Relaxed surfaces of YGa (Cmcm)

Miller indices refer to the conventional cell with roughly a = 4.3 Å, b = 10.7 Å, c = 4.0 Å. A slab's termination, or an adsorbate's site, needn't be the most stable one. Unless it was free, the lattice is the bulk crystal's, which may come from another functional.

A (111) slab (12 Ga and 12 Y atoms), relaxed in PBEsol:
24
Lattice="5.8006 0 0 1.5758 5.6515 0 0 0 30.4146" pbc="T T F"
Ga 5.763 0.395 7.786
Y 1.382 3.093 7.917
Y 4.426 5.381 8.473
Ga 4.281 2.352 8.565
Ga 5.755 3.376 10.467
Y 5.643 0.361 10.724
Y 2.825 2.584 11.249
Ga 4.272 5.23 11.466
Ga 4.188 0.587 13.315
Y 5.626 3.225 13.483
Y 2.824 5.447 14.098
Ga 2.682 2.437 14.284
Ga 4.192 3.457 16.13
Y 4.05 0.447 16.316
Y 1.248 2.67 16.931
Ga 2.686 5.308 17.1
Ga 2.602 0.664 18.948
Y 4.049 3.311 19.165
Y 7.032 5.533 19.69
Ga 1.119 2.518 19.947
Ga 2.593 3.543 21.85
Y 2.448 0.513 21.941
Y 5.491 2.802 22.498
Ga 6.912 5.499 22.629

A (010) slab (6 Ga and 6 Y atoms), relaxed in PBEsol:
12
Lattice="4.0176 0 0 0 4.2756 0 0 0 29.1051" pbc="T T F"
Y 1.004 0 7.752
Ga 3.013 2.138 8.322
Ga 1.004 2.138 9.963
Y 3.013 0 10.683
Y 1.004 2.138 13.049
Ga 3.013 0 13.732
Ga 1.004 0 15.373
Y 3.013 2.138 16.056
Y 1.004 0 18.423
Ga 3.013 2.138 19.142
Ga 1.004 2.138 20.783
Y 3.013 0 21.353

A (112) slab (14 Ga and 14 Y atoms), relaxed in PBEsol:
28
Lattice="5.8006 0 0 -2.6491 8.9069 0 0 0 27.5795" pbc="T T F"
Ga 3.351 8.168 8.029
Y 0.347 7.189 8.317
Y 1.451 1.81 8.736
Ga 4.303 0.83 9.083
Ga 1.515 4.649 9.405
Y 4.396 3.727 9.937
Y 3.013 7.071 10.656
Ga 0.083 6.093 11.004
Ga -0.022 1.141 11.205
Y 2.838 0.115 11.655
Y 1.448 3.561 12.24
Ga 4.254 2.591 12.75
Ga 1.542 6.461 13.101
Y -1.379 5.473 13.58
Y 5.603 0.04 13.999
Ga 0.034 7.96 14.479
Ga -0.029 2.922 14.829
Y 2.777 1.953 15.34
Y 1.387 5.399 15.924
Ga 4.247 4.372 16.374
Ga 1.493 8.327 16.576
Y -1.437 7.35 16.923
Y -0.172 1.787 17.642
Ga 2.71 0.865 18.175
Ga -0.078 4.684 18.496
Y 2.774 3.704 18.843
Y 1.229 7.232 19.262
Ga -1.776 6.252 19.551

A (131) slab (14 Ga and 14 Y atoms), relaxed in PBEsol:
28
Lattice="5.867 0 0 1.1932 6.9545 0 0 0 29.6934" pbc="T T F"
Y 3.798 5.889 7.786
Ga 1.226 1.563 8.076
Ga 6.758 6.439 8.099
Y 4.091 2.074 8.512
Y 1.072 3.986 9.837
Ga 5.348 6.691 10.285
Ga 3.995 4.49 10.354
Y 1.234 0.26 10.758
Y 4.162 2.111 12.208
Ga 2.606 4.812 12.519
Ga 1.227 2.663 12.617
Y 5.544 5.374 12.958
Y 1.419 0.261 14.452
Ga 5.719 2.991 14.787
Ga 4.358 0.79 14.907
Y 2.791 3.521 15.242
Y 5.726 5.363 16.735
Ga 2.983 1.119 17.076
Ga 2.797 5.924 17.174
Y 5.915 1.671 17.486
Y 2.976 3.522 18.935
Ga 1.408 6.246 19.34
Ga 5.922 4.045 19.409
Y 4.331 6.75 19.856
Y 5.986 1.707 21.182
Ga 2.984 2.219 21.617
Ga 4.512 4.297 21.595
Y 1.605 4.847 21.907

A (113) slab (18 Ga and 18 Y atoms), relaxed in PBEsol:
36
Lattice="5.8006 0 0 -1.0733 12.5826 0 0 0 27.1651" pbc="T T F"
Ga -0.867 11.286 8.042
Y 1.929 10.262 8.206
Y 1.457 1.138 9.075
Ga 3.191 7.59 9.068
Ga 4.294 0.123 9.266
Y 0.239 6.54 9.376
Ga 1.507 3.88 10.144
Y 4.402 2.851 10.54
Y 4.619 9.821 10.485
Ga 1.617 8.793 10.705
Ga 5.782 0.107 11.397
Y 3.017 6.089 11.637
Y 1.765 11.612 11.717
Ga 0.053 5.055 11.933
Y 1.421 2.362 12.773
Ga 3.122 8.848 12.808
Ga 4.258 1.315 13.12
Y 0.189 7.787 13.146
Ga 1.543 5.099 14.045
Y 4.539 11.21 14.019
Y 4.38 4.052 14.392
Ga 1.605 10.149 14.357
Ga -0.053 1.359 15.232
Y 2.962 7.385 15.448
Y 2.783 0.325 15.529
Ga 0.018 6.307 15.768
Ga 3.11 10.204 16.46
Y 1.399 3.563 16.625
Y 0.108 9.176 16.68
Ga 4.294 2.534 17.021
Y 4.488 12.457 17.789
Ga 1.507 6.291 17.899
Y 4.344 5.276 18.09
Ga 1.536 11.407 18.098
Y 2.798 8.735 18.959
Ga -0.207 7.711 19.123

A (100) slab (14 Ga and 14 Y atoms), relaxed in PBEsol:
28
Lattice="4.0176 0 0 0 10.7847 0 0 0 28.1269" pbc="T T F"
Y 1.004 1.547 7.777
Y 3.013 9.237 7.777
Ga 1.004 4.606 7.92
Ga 3.013 6.179 7.92
Ga 3.013 0.804 9.76
Y 3.013 3.818 9.847
Y 1.004 6.967 9.847
Ga 1.004 9.981 9.76
Y 1.004 1.521 11.917
Ga 1.004 4.574 11.944
Ga 3.013 6.211 11.944
Y 3.013 9.264 11.917
Ga 3.013 0.812 14.063
Y 3.013 3.878 14.063
Y 1.004 6.906 14.063
Ga 1.004 9.972 14.063
Y 1.004 1.521 16.21
Ga 1.004 4.574 16.183
Ga 3.013 6.211 16.183
Y 3.013 9.264 16.21
Y 3.013 3.818 18.28
Y 1.004 6.967 18.28
Ga 3.013 0.804 18.367
Ga 1.004 9.981 18.367
Ga 1.004 4.606 20.207
Ga 3.013 6.179 20.207
Y 1.004 1.547 20.35
Y 3.013 9.237 20.35

A (130) slab (12 Ga and 12 Y atoms), relaxed in PBEsol:
24
Lattice="4.0176 0 0 0 8.3791 0 0 0 30.3026" pbc="T T F"
Ga 1.004 5.445 7.844
Y 1.004 2.343 8.208
Y 3.013 7.462 8.476
Ga 3.013 4.379 8.913
Ga 1.004 0.286 10.353
Y 1.004 5.569 10.884
Y 3.013 2.363 11.237
Ga 3.013 7.651 11.65
Ga 1.004 3.581 13.15
Y 1.004 0.462 13.552
Y 3.013 5.678 13.983
Ga 3.013 2.545 14.406
Ga 1.004 6.878 15.897
Y 1.004 3.744 16.32
Y 3.013 0.581 16.751
Ga 3.013 5.842 17.153
Ga 1.004 1.772 18.653
Y 1.004 7.059 19.066
Y 3.013 3.854 19.419
Ga 3.013 0.758 19.949
Ga 1.004 5.044 21.39
Y 1.004 1.96 21.827
Y 3.013 7.079 22.095
Ga 3.013 3.977 22.459

A (170) slab (16 Ga and 16 Y atoms), relaxed in PBEsol:
32
Lattice="4.0176 0 0 0 15.9066 0 0 0 26.9761" pbc="T T F"
Y 3.013 0.747 7.83
Ga 1.004 14.57 7.826
Ga 1.004 2.477 9.155
Ga 3.013 13.881 9.194
Y 3.013 4.648 9.262
Y 1.004 11.759 9.257
Ga 1.004 6.462 10.507
Y 3.013 8.673 10.581
Ga 3.013 1.933 10.685
Y 1.004 15.602 10.694
Ga 1.004 10.48 11.895
Y 1.004 3.693 12.055
Ga 3.013 5.952 12.053
Y 3.013 12.769 12.108
Y 1.004 7.727 13.417
Ga 3.013 9.957 13.481
Ga 1.004 14.545 13.495
Y 3.013 0.868 13.559
Ga 1.004 2.643 14.923
Y 3.013 4.902 14.921
Y 1.004 11.732 14.868
Ga 3.013 14.021 15.081
Ga 1.004 6.662 16.291
Y 3.013 8.899 16.282
Y 1.004 15.828 16.395
Ga 3.013 2.133 16.469
Y 1.004 3.946 17.714
Y 3.013 12.743 17.719
Ga 3.013 6.117 17.821
Ga 1.004 10.621 17.782
Y 1.004 7.848 19.146
Ga 3.013 9.932 19.15

A (113) slab (18 Ga and 18 Y atoms), relaxed in PBEsol:
36
Lattice="5.8006 0 0 -1.0733 12.5826 0 0 0 25.896" pbc="T T F"
Y 2.932 4.907 7.934
Ga -0.887 11.27 8.063
Ga -0.031 3.986 8.215
Y 1.907 10.284 8.161
Ga 3.044 7.625 8.918
Y 1.391 1.19 8.963
Ga 4.245 0.071 9.306
Y 0.14 6.702 9.266
Ga 1.56 3.866 10.224
Y 4.56 9.8 10.486
Y 4.385 2.801 10.566
Ga 1.623 8.844 10.693
Ga 0.001 0.087 11.383
Y 3.002 6.134 11.54
Y 1.729 11.612 11.789
Ga 0.023 5.073 11.891
Y 1.387 2.371 12.796
Ga 3.093 8.875 12.806
Ga 4.283 1.306 13.09
Y 0.189 7.81 13.1
Ga 1.552 5.107 14.005
Y 4.574 11.152 14.107
Y 4.374 4.047 14.356
Ga 1.575 10.094 14.513
Ga -0.047 1.336 15.203
Y 2.992 7.38 15.33
Y 2.816 0.38 15.41
Ga 0.016 6.314 15.672
Y 1.436 3.478 16.63
Ga 3.131 10.11 16.59
Y 0.185 8.99 16.933
Ga 4.332 2.556 16.978
Ga 1.607 6.195 17.681
Y 4.396 12.479 17.735
Ga 1.389 11.494 17.833
Y 4.444 5.273 17.962

A (221) slab (14 Ga and 14 Y atoms), relaxed in PBEsol:
28
Lattice="5.8006 0 0 1.5758 8.9645 0 0 0 27.6621" pbc="T T F"
Y 1.306 0.38 7.923
Ga 1.466 6.891 8.453
Ga 4.215 0.023 8.685
Y 4.374 6.513 9.346
Y 1.38 4.206 9.546
Ga 5.7 1.66 10.055
Ga 4.254 3.74 10.43
Y 2.81 1.176 11.091
Y 1.428 7.834 11.306
Ga 5.771 5.273 11.902
Ga 4.276 7.354 12.231
Y 2.813 4.785 12.856
Y 5.618 2.476 12.98
Ga 5.762 8.896 13.671
Ga 2.688 1.984 13.991
Y 2.831 8.404 14.682
Y 5.637 6.095 14.806
Ga 4.174 3.526 15.431
Ga 2.679 5.607 15.76
Y 1.221 3.046 16.356
Y 4.064 0.739 16.572
Ga 4.196 7.14 17.232
Ga 1.174 0.256 17.607
Y 1.269 6.674 18.116
Y 4.076 4.367 18.316
Ga 2.659 1.892 18.977
Ga 1.183 3.989 19.209
Y 5.568 1.536 19.74
